Relaxed point defects in Ag3SmSe3 (R-3)

Each is one defect in a periodic cell, named by the atoms that it adds and removes. Nearby atoms may have rearranged, and its site needn't be the most stable one. Unless it was free, the lattice is the bulk crystal's, which may come from another functional.

Se in place of one Sm atom (Ag24Se25Sm7, charge -3), loosely relaxed in r2SCAN:
56
Lattice="-7.4835 -4.3206 6.9925 0 8.6412 6.9925 -7.4835 4.3206 -6.9925" pbc="T T T"
Se -8.667 4.788 -4.762
Se -8.828 2.155 -1.929
Se -4.928 4.421 -1.936
Se -8.686 6.57 -1.748
Ag -6.311 2.36 -1.379
Ag -9.801 4.373 -0.781
Ag -6.2 6.416 -0.785
Ag -1.492 2.373 0.538
Ag -5.251 0.462 0.599
Ag -8.245 1.776 0.662
Ag -4.859 4.281 0.772
Ag -8.537 10.591 0.828
Ag -12.426 0.06 0.932
Ag -12.287 4.215 0.872
Ag -8.777 6.533 0.932
Ag -5.102 8.592 0.893
Se -13.614 2.203 1.937
Se -9.875 0.063 1.955
Se -9.885 4.279 1.987
Se -2.458 4.334 2.023
Se -6.223 6.448 1.998
Se -10.006 8.609 2.008
Se -6.168 10.75 1.964
Se -3.292 -0.763 2.054
Se -6.137 2.316 2.152
Sm -7.399 0.101 3.549
Sm -3.388 1.863 3.455
Sm -11.249 2.175 3.468
Sm -11.164 6.414 3.518
Sm -3.77 6.419 3.535
Sm -7.514 8.722 3.483
Se -8.713 -2.113 4.981
Se -4.979 8.649 5.002
Se -8.651 2.263 5.072
Se -12.45 4.328 5.081
Se -4.975 4.287 5.066
Se -8.7 6.455 5.086
Se -1.287 6.561 5.126
Se -12.468 8.61 5.088
Se -4.968 0.025 5.15
Ag -10 0.261 6.069
Ag -2.565 4.313 6.146
Ag -9.934 8.598 6.125
Ag -6.33 -2.171 6.243
Ag -10.09 4.373 6.248
Ag -13.615 6.55 6.246
Ag -6.103 6.538 6.208
Ag -6.209 2.049 6.264
Ag -2.55 8.505 6.413
Ag -8.719 2.194 7.84
Ag -5.036 4.271 7.805
Ag -8.722 6.471 7.822
Se -6.316 6.487 8.939
Se -6.199 2.164 8.991
Se -9.949 4.266 8.968
Sm -7.452 4.31 10.527

Se in place of one Sm atom (Ag24Se25Sm7, charge -2, atomic moments summing to 0.7 μB), loosely relaxed in r2SCAN:
56
Lattice="-7.4835 -4.3206 6.9925 0 8.6412 6.9925 -7.4835 4.3206 -6.9925" pbc="T T T"
Se -7.801 2.759 -2.794
Se -4.859 4.314 -1.944
Se -8.715 6.567 -1.944
Se -9.681 2.352 -1.455
Ag -6.203 6.368 -0.996
Ag -6.198 2.251 -0.773
Ag -10.229 4.909 -0.663
Ag -5.086 8.508 0.731
Ag -12.473 0.073 0.819
Ag -4.892 0.107 0.811
Ag -4.773 4.38 0.753
Ag -8.663 6.747 0.799
Ag -8.59 10.817 0.846
Ag -8.619 2.115 0.946
Ag -1.289 2.105 0.85
Ag -12.493 4.233 0.951
Se -6.088 10.714 1.768
Se -9.964 -0.002 1.922
Se -2.503 0.009 1.892
Se -13.731 2.12 1.906
Se -6.182 2.207 1.897
Se -2.41 4.346 1.933
Se -6.224 6.406 1.881
Se -9.976 4.365 1.96
Se -9.984 8.733 1.962
Sm -11.326 2.137 3.43
Sm -7.414 8.655 3.362
Sm -7.493 0.043 3.465
Sm -3.59 2.117 3.461
Sm -11.217 6.514 3.461
Sm -3.741 6.477 3.457
Se -8.697 -2.118 5.02
Se -5.085 0.103 5.011
Se -8.718 2.243 4.969
Se -12.468 4.345 4.985
Se -5.012 4.349 4.987
Se -8.694 6.492 5.001
Se -1.29 6.537 5.018
Se -12.523 8.636 5.006
Se -4.993 8.638 5
Ag -9.882 0.114 6.076
Ag -2.565 4.327 6.067
Ag -10.068 4.392 6.123
Ag -13.717 6.552 6.087
Ag -9.96 8.451 6.12
Ag -6.303 -2.11 6.202
Ag -6.246 2.135 6.177
Ag -6.11 6.565 6.183
Ag -2.437 8.618 6.18
Ag -8.764 2.251 7.731
Ag -4.976 4.301 7.753
Ag -8.642 6.459 7.778
Se -6.232 2.232 8.886
Se -9.976 4.321 8.874
Se -6.246 6.506 8.902
Sm -7.507 4.357 10.469

Ag in place of one Se atom (Ag25Se23Sm8, charge +1), relaxed in r2SCAN:
56
Lattice="-7.4835 -4.3206 6.9925 0 8.6412 6.9925 -7.4835 4.3206 -6.9925" pbc="T T T"
Sm -7.501 4.392 -3.449
Se -8.768 2.159 -1.987
Se -5.02 4.341 -1.919
Se -8.801 6.54 -1.816
Ag -6.347 2.183 -0.803
Ag -9.921 4.398 -0.805
Ag -6.321 6.357 -0.781
Ag -12.456 0.121 0.775
Ag -8.825 2.116 0.813
Ag -1.318 2.105 0.823
Ag -12.377 4.304 0.819
Ag -8.565 10.709 0.764
Ag -4.999 0.098 0.89
Ag -4.936 4.346 0.858
Ag -5.063 8.591 0.872
Ag -8.97 6.955 1.093
Se -9.975 -0.009 1.918
Se -2.486 -0.032 1.945
Se -13.718 2.165 1.919
Se -6.249 2.188 1.937
Se -2.509 4.32 1.929
Se -9.95 4.367 1.923
Se -6.327 6.523 1.94
Se -6.243 10.848 1.936
Ag -10.316 9.156 2.268
Sm -7.484 0.012 3.493
Sm -11.218 2.142 3.46
Sm -3.727 2.155 3.499
Sm -3.749 6.457 3.474
Sm -11.312 6.323 3.581
Sm -7.319 8.686 3.6
Se -8.743 -2.149 5.044
Se -4.995 -0.01 5.043
Se -8.747 2.172 5.042
Se -8.734 6.503 4.992
Se -1.244 6.459 5.039
Se -12.417 8.672 4.955
Se -12.512 4.278 5.088
Se -4.98 4.331 5.06
Se -4.929 8.658 5.105
Ag -6.261 2.04 6.137
Ag -6.331 -2.129 6.153
Ag -9.946 0.073 6.154
Ag -10.07 4.364 6.167
Ag -13.576 6.571 6.162
Ag -6.182 6.562 6.158
Ag -9.943 8.544 6.155
Ag -2.379 8.56 6.189
Ag -2.646 4.467 6.369
Ag -8.772 2.241 7.809
Ag -5.115 4.213 7.755
Ag -8.628 6.437 7.772
Se -6.245 2.162 8.924
Se -9.993 4.332 8.917
Se -6.205 6.459 8.916
Sm -7.516 4.33 10.471

Ag in place of one Se atom (Ag25Se23Sm8, charge -1), relaxed in r2SCAN:
56
Lattice="-7.4835 -4.3206 6.9925 0 8.6412 6.9925 -7.4835 4.3206 -6.9925" pbc="T T T"
Sm -7.503 4.363 -3.477
Se -8.75 2.146 -1.979
Se -5.007 4.287 -1.943
Se -8.774 6.511 -1.825
Ag -6.314 2.129 -0.826
Ag -9.906 4.382 -0.804
Ag -6.257 6.382 -0.828
Ag -12.445 0.066 0.753
Ag -4.98 0.061 0.828
Ag -8.778 2.051 0.796
Ag -1.298 2.09 0.794
Ag -12.375 4.306 0.804
Ag -4.912 4.338 0.809
Ag -8.648 10.644 0.834
Ag -5.029 8.623 0.854
Ag -8.921 6.869 1.046
Se -9.96 -0.048 1.935
Se -2.47 -0.006 1.948
Se -13.698 2.144 1.911
Se -6.215 2.164 1.924
Se -9.947 4.273 1.916
Se -2.479 4.312 1.916
Se -6.266 6.506 1.913
Se -6.241 10.865 1.922
Ag -10.267 8.931 2.229
Sm -7.465 -0.007 3.476
Sm -11.227 2.106 3.469
Sm -3.688 2.167 3.503
Sm -11.213 6.333 3.54
Sm -3.73 6.469 3.454
Sm -7.423 8.643 3.497
Se -12.393 8.627 4.948
Se -8.707 -2.157 5.049
Se -4.977 -0.011 5.032
Se -8.729 2.151 5.016
Se -4.954 4.308 4.991
Se -8.705 6.461 5.006
Se -1.222 6.49 4.955
Se -4.965 8.633 5.039
Se -12.473 4.259 5.082
Ag -6.272 -2.175 6.149
Ag -9.938 0.066 6.144
Ag -6.227 2.062 6.128
Ag -13.672 6.544 6.122
Ag -6.184 6.532 6.116
Ag -10.033 4.361 6.168
Ag -9.936 8.506 6.165
Ag -2.415 8.508 6.192
Ag -2.656 4.533 6.376
Ag -5.132 4.305 7.715
Ag -8.718 2.238 7.774
Ag -8.587 6.403 7.755
Se -6.185 2.197 8.895
Se -9.954 4.314 8.929
Se -6.194 6.478 8.946
Sm -7.485 4.326 10.483

Ag in place of one Se atom (Ag25Se23Sm8, charge -3), relaxed in r2SCAN:
56
Lattice="-7.4835 -4.3206 6.9925 0 8.6412 6.9925 -7.4835 4.3206 -6.9925" pbc="T T T"
Sm -7.493 4.345 -3.541
Se -4.962 4.341 -2.031
Se -8.696 6.464 -2.018
Se -8.572 2.283 -1.807
Ag -6.206 6.47 -0.922
Ag -6.114 2.234 -0.784
Ag -9.918 4.524 -0.756
Ag -4.899 4.402 0.749
Ag -5.01 0.015 0.786
Ag -1.333 2.066 0.767
Ag -12.428 4.397 0.824
Ag -5.103 8.607 0.778
Ag -12.561 -0.054 0.875
Ag -8.779 2.111 0.867
Ag -9.102 7.101 1.106
Ag -9.131 10.081 1.133
Se -6.32 6.454 1.831
Se -9.995 -0.018 1.942
Se -2.48 -0.036 1.904
Se -6.193 2.131 1.928
Se -13.691 2.172 1.889
Se -9.972 4.334 1.915
Se -2.472 4.337 1.875
Se -6.529 10.735 1.877
Sm -7.454 -0.036 3.441
Sm -3.683 2.167 3.446
Sm -3.848 6.469 3.397
Sm -11.227 2.226 3.472
Sm -11.106 6.574 3.464
Sm -7.638 8.549 3.473
Ag -10.521 9.705 3.576
Se -4.99 4.29 4.939
Se -1.35 6.504 4.88
Se -8.753 -2.15 5.01
Se -4.944 -0.045 5.006
Se -8.706 2.166 4.972
Se -12.482 4.421 4.976
Se -5.081 8.592 4.985
Se -8.715 6.419 5.101
Se -12.649 8.529 5.163
Ag -2.533 4.29 5.942
Ag -9.894 0.091 6.131
Ag -6.175 2.088 6.054
Ag -10.098 4.29 6.14
Ag -6.338 -2.108 6.168
Ag -6.065 6.396 6.208
Ag -14.044 6.496 6.231
Ag -9.983 8.545 6.218
Ag -2.517 8.466 6.185
Ag -8.617 2.294 7.744
Ag -8.636 6.43 7.811
Ag -4.063 4.42 8.218
Se -6.011 2.515 8.724
Se -10.018 4.298 8.888
Se -6.236 6.452 8.928
Sm -7.545 4.319 10.465

Ag in place of one Se atom (Ag25Se23Sm8, charge -2, atomic moments summing to 0.5 μB), relaxed in r2SCAN:
56
Lattice="-7.4835 -4.3206 6.9925 0 8.6412 6.9925 -7.4835 4.3206 -6.9925" pbc="T T T"
Sm -7.491 4.348 -3.54
Se -4.962 4.364 -2.019
Se -8.707 6.468 -2.035
Se -8.589 2.282 -1.808
Ag -6.23 6.456 -0.908
Ag -6.134 2.249 -0.796
Ag -9.912 4.522 -0.764
Ag -5.013 0.02 0.795
Ag -1.328 2.067 0.766
Ag -12.428 4.391 0.829
Ag -4.91 4.386 0.773
Ag -5.114 8.604 0.785
Ag -12.574 -0.047 0.872
Ag -8.794 2.119 0.871
Ag -9.071 7.067 1.032
Ag -9.11 9.992 1.168
Se -6.338 6.46 1.829
Se -10 -0.01 1.938
Se -2.48 -0.039 1.883
Se -6.202 2.138 1.912
Se -13.693 2.176 1.885
Se -2.477 4.336 1.856
Se -9.964 4.364 1.908
Se -6.549 10.726 1.858
Sm -7.448 -0.027 3.439
Sm -3.695 2.161 3.442
Sm -3.841 6.466 3.401
Sm -11.218 2.237 3.461
Sm -11.117 6.571 3.476
Sm -7.605 8.558 3.505
Ag -10.518 9.681 3.59
Se -5 4.308 4.933
Se -1.346 6.5 4.887
Se -8.759 -2.146 5.01
Se -4.953 -0.032 5.017
Se -8.705 2.174 4.986
Se -12.488 4.408 4.993
Se -5.053 8.61 5.004
Se -8.713 6.428 5.117
Se -12.639 8.548 5.164
Ag -2.553 4.304 5.933
Ag -9.89 0.096 6.133
Ag -6.162 2.111 6.057
Ag -10.099 4.299 6.137
Ag -6.345 -2.105 6.157
Ag -6.063 6.419 6.203
Ag -14.01 6.499 6.209
Ag -9.976 8.543 6.235
Ag -2.495 8.467 6.181
Ag -8.621 2.294 7.749
Ag -8.629 6.43 7.836
Ag -4.056 4.356 8.232
Se -6.02 2.494 8.728
Se -10.024 4.303 8.865
Se -6.219 6.447 8.914
Sm -7.547 4.312 10.462

Ag in place of one Sm atom (Ag25Se24Sm7, charge -2), relaxed in r2SCAN:
56
Lattice="-7.4835 -4.3206 6.9925 0 8.6412 6.9925 -7.4835 4.3206 -6.9925" pbc="T T T"
Ag -7.513 4.329 -3.444
Se -8.726 2.204 -1.911
Se -5.041 4.325 -1.923
Se -8.7 6.482 -1.912
Ag -6.304 2.128 -0.79
Ag -9.975 4.423 -0.801
Ag -6.154 6.461 -0.783
Ag -12.402 0.135 0.777
Ag -8.767 2.097 0.805
Ag -1.389 2.148 0.774
Ag -4.916 4.326 0.803
Ag -8.776 6.548 0.807
Ag -8.65 10.677 0.775
Ag -4.902 0.102 0.861
Ag -12.419 4.197 0.863
Ag -5.114 8.677 0.871
Se -9.963 -0.011 1.945
Se -2.446 -0.006 1.922
Se -13.744 2.128 1.919
Se -2.494 4.331 1.936
Se -9.995 8.638 1.943
Se -6.257 10.853 1.926
Se -6.193 2.17 1.967
Se -9.981 4.291 1.962
Se -6.259 6.512 1.962
Sm -7.468 0.032 3.485
Sm -11.332 2.104 3.491
Sm -3.622 2.104 3.493
Sm -11.207 6.461 3.482
Sm -3.77 6.475 3.483
Sm -7.486 8.775 3.492
Se -8.726 -2.144 5.014
Se -8.742 2.178 5.031
Se -5 4.315 5.035
Se -8.716 6.501 5.04
Se -1.262 6.496 5.022
Se -12.474 8.635 5.019
Se -4.98 8.645 5.043
Se -4.997 0.004 5.052
Se -12.464 4.343 5.051
Ag -10.025 0.076 6.074
Ag -2.553 4.275 6.103
Ag -9.906 8.639 6.103
Ag -6.356 -2.146 6.213
Ag -6.247 2.049 6.181
Ag -10.07 4.396 6.178
Ag -6.125 6.546 6.187
Ag -13.647 6.58 6.216
Ag -2.448 8.553 6.204
Ag -8.775 2.21 7.766
Ag -5.032 4.25 7.775
Ag -8.65 6.48 7.78
Se -6.235 2.167 8.917
Se -9.962 4.305 8.911
Se -6.24 6.479 8.919
Sm -7.482 4.328 10.484

Sm in place of one Se atom (Ag24Se23Sm9, charge +1), loosely relaxed in r2SCAN:
56
Lattice="-7.4835 -4.3206 6.9925 0 8.6412 6.9925 -7.4835 4.3206 -6.9925" pbc="T T T"
Sm -7.431 4.387 -3.449
Se -8.709 2.083 -2.005
Se -4.965 4.231 -1.97
Se -8.716 6.46 -1.904
Ag -6.288 6.308 -0.863
Ag -6.179 2.096 -0.833
Ag -9.778 4.424 -0.756
Ag -1.199 2.161 0.709
Ag -12.304 4.22 0.748
Ag -12.438 -0.037 0.762
Ag -4.939 -0.05 0.755
Ag -8.698 2.008 0.821
Ag -4.913 4.293 0.805
Ag -5.034 8.483 0.778
Ag -8.549 10.669 0.979
Ag -9.783 8.242 1.672
Se -9.927 -0.116 1.875
Se -2.415 0.029 1.891
Se -6.157 2.048 1.884
Se -13.65 2.075 1.861
Se -9.903 4.194 1.883
Se -2.463 4.244 1.855
Se -6.261 6.409 1.851
Se -6.16 10.754 1.903
Sm -11.042 10.563 3.15
Sm -3.757 6.404 3.328
Sm -11.176 2.081 3.44
Sm -7.475 -0.051 3.454
Sm -3.608 2.149 3.527
Sm -11.099 6.231 3.504
Sm -7.341 8.503 3.459
Se -4.896 -0.181 4.947
Se -1.171 6.329 4.865
Se -8.694 -2.27 5.008
Se -8.653 2.067 5.011
Se -12.433 4.201 5.035
Se -4.947 4.255 4.975
Se -8.626 6.362 5.038
Se -12.381 8.534 4.952
Se -4.906 8.572 5.003
Ag -6.257 -2.262 6.114
Ag -9.928 -0.002 6.073
Ag -6.155 2.047 6.111
Ag -10.012 4.224 6.085
Ag -13.74 6.359 6.145
Ag -6.09 6.441 6.084
Ag -2.362 8.387 6.081
Ag -9.876 8.467 6.123
Ag -3.144 5.498 6.523
Ag -8.671 6.321 7.702
Ag -8.675 2.137 7.76
Ag -5.017 4.091 7.857
Se -9.924 4.229 8.847
Se -6.149 2.035 8.88
Se -6.225 6.394 8.901
Sm -7.516 4.18 10.443

Sm in place of one Se atom (Ag24Se23Sm9, charge +3), loosely relaxed in r2SCAN:
56
Lattice="-7.4835 -4.3206 6.9925 0 8.6412 6.9925 -7.4835 4.3206 -6.9925" pbc="T T T"
Sm -7.406 4.353 -3.522
Se -8.726 2.122 -1.97
Se -4.979 4.274 -1.993
Se -8.737 6.398 -1.943
Ag -6.244 6.326 -0.856
Ag -6.195 2.153 -0.825
Ag -9.931 4.403 -0.761
Ag -1.276 2.132 0.744
Ag -12.571 -0.071 0.834
Ag -4.999 0.025 0.814
Ag -8.778 2.064 0.847
Ag -4.912 4.328 0.82
Ag -5.033 8.58 0.87
Ag -12.423 4.356 0.953
Ag -8.974 7.051 1.01
Ag -9.06 9.918 1.173
Se -2.459 4.293 1.838
Se -6.543 10.739 1.773
Se -9.992 -0.084 1.86
Se -2.467 -0.096 1.867
Se -13.696 2.12 1.865
Se -6.229 2.129 1.88
Se -9.906 4.33 1.888
Se -6.328 6.475 1.851
Sm -7.544 -0.028 3.396
Sm -11.185 2.116 3.431
Sm -3.701 2.229 3.407
Sm -3.732 6.422 3.409
Sm -3.776 -2.117 3.51
Sm -11.208 6.263 3.561
Sm -7.284 8.563 3.561
Se -8.696 -2.2 4.994
Se -8.69 2.108 4.977
Se -12.477 4.25 5.029
Se -4.94 4.299 5.007
Se -8.675 6.435 4.995
Se -1.22 6.477 4.985
Se -12.409 8.588 5.012
Se -4.903 8.623 5.04
Se -5 -0.002 5.056
Ag -2.471 4.31 5.838
Ag -6.293 -2.191 6.147
Ag -9.925 0.049 6.077
Ag -6.245 2.249 6.121
Ag -10.053 4.26 6.109
Ag -13.736 6.386 6.113
Ag -6.097 6.474 6.082
Ag -9.898 8.493 6.136
Ag -2.354 8.526 6.126
Ag -8.651 6.387 7.732
Ag -8.673 2.211 7.758
Ag -3.99 4.14 8.167
Se -5.987 2.408 8.761
Se -9.947 4.279 8.843
Se -6.152 6.377 8.838
Sm -7.546 4.248 10.438

Sm in place of one Se atom (Ag24Se23Sm9, charge +5), loosely relaxed in r2SCAN:
56
Lattice="-7.4835 -4.3206 6.9925 0 8.6412 6.9925 -7.4835 4.3206 -6.9925" pbc="T T T"
Sm -7.409 4.324 -3.472
Se -8.771 2.086 -2.03
Se -4.954 4.179 -1.938
Se -8.711 6.35 -1.809
Ag -6.021 6.315 -0.867
Ag -6.301 2.21 -0.752
Ag -10.06 4.236 -0.836
Ag -8.369 11.274 0.654
Ag -12.482 0.014 0.846
Ag -5.037 0.145 0.82
Ag -8.777 2.021 0.826
Ag -1.301 2.146 0.767
Ag -8.243 5.65 0.76
Ag -12.489 4.257 0.896
Ag -4.827 4.273 0.865
Ag -4.954 8.538 0.858
Se -9.977 -0.109 1.85
Se -2.534 -0.04 1.92
Se -13.741 2.094 1.904
Se -6.256 2.205 1.949
Se -10.046 4.188 1.926
Se -6.195 10.761 1.927
Se -2.41 4.277 1.952
Se -6.143 6.479 1.962
Sm -7.61 0.057 3.434
Sm -11.233 1.993 3.472
Sm -3.714 2.23 3.474
Sm -3.64 6.463 3.454
Sm -3.863 -1.982 3.624
Sm -11.302 6.204 3.555
Sm -7.223 8.597 3.582
Se -8.715 6.439 4.893
Se -12.381 8.623 4.949
Se -8.682 -2.147 5.027
Se -8.751 2.155 5.026
Se -5.046 -0.01 5.072
Se -12.511 4.23 5.052
Se -4.893 4.322 5.094
Se -1.149 6.51 5.079
Se -4.93 8.653 5.099
Ag -2.358 4.303 5.692
Ag -6.226 6.55 6.027
Ag -2.444 8.677 5.971
Ag -9.913 0.063 6.149
Ag -6.368 2.101 6.124
Ag -10.056 4.306 6.12
Ag -9.897 8.466 6.139
Ag -6.312 -2.257 6.195
Ag -13.472 6.42 6.188
Ag -5.373 4.272 7.645
Ag -8.677 6.375 7.666
Ag -8.78 2.194 7.828
Se -6.188 2.152 8.88
Se -9.922 4.333 8.877
Se -6.187 6.492 8.869
Sm -7.502 4.292 10.442

Sm in place of one Se atom (Ag24Se23Sm9, charge -1), relaxed in r2SCAN:
56
Lattice="-7.4835 -4.3206 6.9925 0 8.6412 6.9925 -7.4835 4.3206 -6.9925" pbc="T T T"
Sm -7.434 4.375 -3.463
Se -8.726 2.12 -1.997
Se -4.977 4.273 -1.946
Se -8.717 6.473 -1.922
Ag -6.292 6.373 -0.857
Ag -6.215 2.109 -0.849
Ag -9.784 4.453 -0.751
Ag -12.416 0.078 0.729
Ag -1.235 2.14 0.687
Ag -12.308 4.273 0.742
Ag -4.978 -0.05 0.768
Ag -8.716 2.056 0.805
Ag -4.943 4.314 0.817
Ag -5.063 8.555 0.768
Ag -8.5 10.572 1.039
Ag -9.705 8.205 1.681
Se -9.922 -0.065 1.897
Se -2.427 0.072 1.937
Se -13.671 2.115 1.882
Se -6.17 2.062 1.887
Se -9.921 4.23 1.897
Se -2.497 4.246 1.866
Se -6.224 6.455 1.869
Se -6.003 10.852 1.93
Sm -11.024 10.448 2.975
Sm -11.184 2.116 3.448
Sm -11.176 6.322 3.442
Sm -3.745 6.406 3.399
Sm -7.316 8.6 3.413
Sm -7.475 -0.043 3.489
Sm -3.653 2.182 3.564
Se -5.005 4.277 4.948
Se -1.153 6.359 4.902
Se -8.703 -2.273 5.001
Se -4.91 -0.135 4.959
Se -8.675 2.091 5.026
Se -12.455 4.245 5.027
Se -8.669 6.434 4.98
Se -12.395 8.582 4.973
Se -4.872 8.62 5.021
Ag -6.283 -2.178 6.118
Ag -9.925 -0.009 6.081
Ag -10.036 4.262 6.054
Ag -6.107 6.466 6.078
Ag -6.09 2.172 6.22
Ag -13.765 6.447 6.192
Ag -2.431 8.245 6.224
Ag -9.869 8.483 6.171
Ag -3.327 5.495 6.692
Ag -8.656 6.253 7.628
Ag -8.805 2.209 7.743
Ag -4.94 3.897 8.239
Se -6.417 1.809 8.917
Se -9.971 4.283 8.896
Se -6.307 6.452 8.902
Sm -7.499 4.152 10.411

Sm in place of one Se atom (Ag24Se23Sm9, charge +2, atomic moments summing to 0.6 μB), relaxed in r2SCAN:
56
Lattice="-7.4835 -4.3206 6.9925 0 8.6412 6.9925 -7.4835 4.3206 -6.9925" pbc="T T T"
Sm -7.417 4.349 -3.528
Se -8.736 2.11 -1.99
Se -4.986 4.254 -1.994
Se -8.726 6.39 -1.927
Ag -6.229 6.35 -0.869
Ag -6.208 2.154 -0.828
Ag -9.932 4.396 -0.761
Ag -1.265 2.157 0.739
Ag -12.554 -0.08 0.824
Ag -4.999 0.021 0.788
Ag -8.766 2.033 0.819
Ag -4.894 4.319 0.805
Ag -12.424 4.357 0.927
Ag -5.029 8.591 0.852
Ag -9.009 7.036 1.128
Ag -9.121 9.972 1.203
Se -6.555 10.735 1.747
Se -6.262 6.45 1.839
Se -9.991 -0.1 1.871
Se -2.469 -0.029 1.862
Se -13.69 2.117 1.858
Se -6.221 2.13 1.877
Se -9.923 4.251 1.883
Se -2.449 4.305 1.86
Sm -7.518 -0.017 3.411
Sm -11.199 2.109 3.446
Sm -3.702 2.21 3.43
Sm -3.743 6.438 3.434
Sm -3.761 -2.101 3.484
Sm -11.158 6.285 3.508
Sm -7.355 8.525 3.499
Se -8.691 -2.193 5.007
Se -4.996 -0.011 5.04
Se -8.701 2.116 4.991
Se -12.467 4.262 5.009
Se -4.915 4.301 5.046
Se -8.675 6.416 5.013
Se -1.217 6.477 5.009
Se -12.39 8.608 4.986
Se -4.951 8.625 5.014
Ag -2.435 4.284 5.875
Ag -6.28 -2.192 6.147
Ag -9.938 0.052 6.086
Ag -6.233 2.218 6.103
Ag -10.061 4.259 6.116
Ag -13.726 6.396 6.096
Ag -6.107 6.467 6.092
Ag -9.903 8.484 6.146
Ag -2.397 8.529 6.116
Ag -8.656 6.372 7.729
Ag -8.656 2.213 7.761
Ag -3.989 4.201 8.186
Se -5.972 2.419 8.741
Se -9.946 4.275 8.857
Se -6.189 6.411 8.858
Sm -7.542 4.244 10.451

Sm in place of one Ag atom (Ag23Se24Sm9, charge +2), relaxed in r2SCAN:
56
Lattice="-7.4835 -4.3206 6.9925 0 8.6412 6.9925 -7.4835 4.3206 -6.9925" pbc="T T T"
Sm -7.485 4.312 -3.56
Se -8.74 2.16 -1.933
Se -5.01 4.242 -1.934
Se -8.746 6.412 -1.812
Ag -10.152 4.228 -1.008
Ag -5.914 6.437 -0.86
Ag -6.331 2.118 -0.789
Ag -12.621 4.351 0.729
Ag -12.517 0.128 0.84
Ag -8.817 2.05 0.813
Ag -1.323 2.075 0.849
Ag -4.843 4.215 0.798
Ag -4.94 8.743 0.775
Ag -5.025 0.104 0.873
Sm -8.544 6.166 0.947
Ag -8.647 10.812 0.867
Se -10.013 -0.045 1.891
Se -6.286 2.221 1.946
Se -10.208 4.209 1.88
Se -2.461 4.309 1.945
Se -6.021 6.583 1.934
Se -9.833 8.448 1.861
Se -2.527 -0.018 1.969
Se -13.749 2.178 1.965
Se -6.227 10.813 1.955
Sm -7.548 -0.011 3.465
Sm -11.261 2.045 3.526
Sm -3.794 2.19 3.458
Sm -11.37 6.526 3.626
Sm -3.58 6.484 3.56
Sm -7.378 8.739 3.661
Se -8.78 -2.149 5.048
Se -5.095 0.027 5.001
Se -8.763 2.176 5.017
Se -12.499 4.34 5.033
Se -4.951 4.361 5.046
Se -8.721 6.466 4.956
Se -1.163 6.483 5.099
Se -4.915 8.642 5.095
Se -12.46 8.731 5.064
Ag -6.269 2.167 6.103
Ag -10.029 4.358 6.112
Ag -6.196 6.567 6.146
Ag -9.951 8.514 6.131
Ag -6.397 -2.12 6.178
Ag -9.888 0.078 6.168
Ag -2.567 4.409 6.177
Ag -13.615 6.613 6.192
Ag -2.416 8.563 6.194
Ag -8.751 2.25 7.797
Ag -5.088 4.294 7.775
Ag -8.619 6.415 7.765
Se -6.239 2.213 8.924
Se -9.946 4.327 8.918
Se -6.222 6.494 8.915
Sm -7.485 4.371 10.476
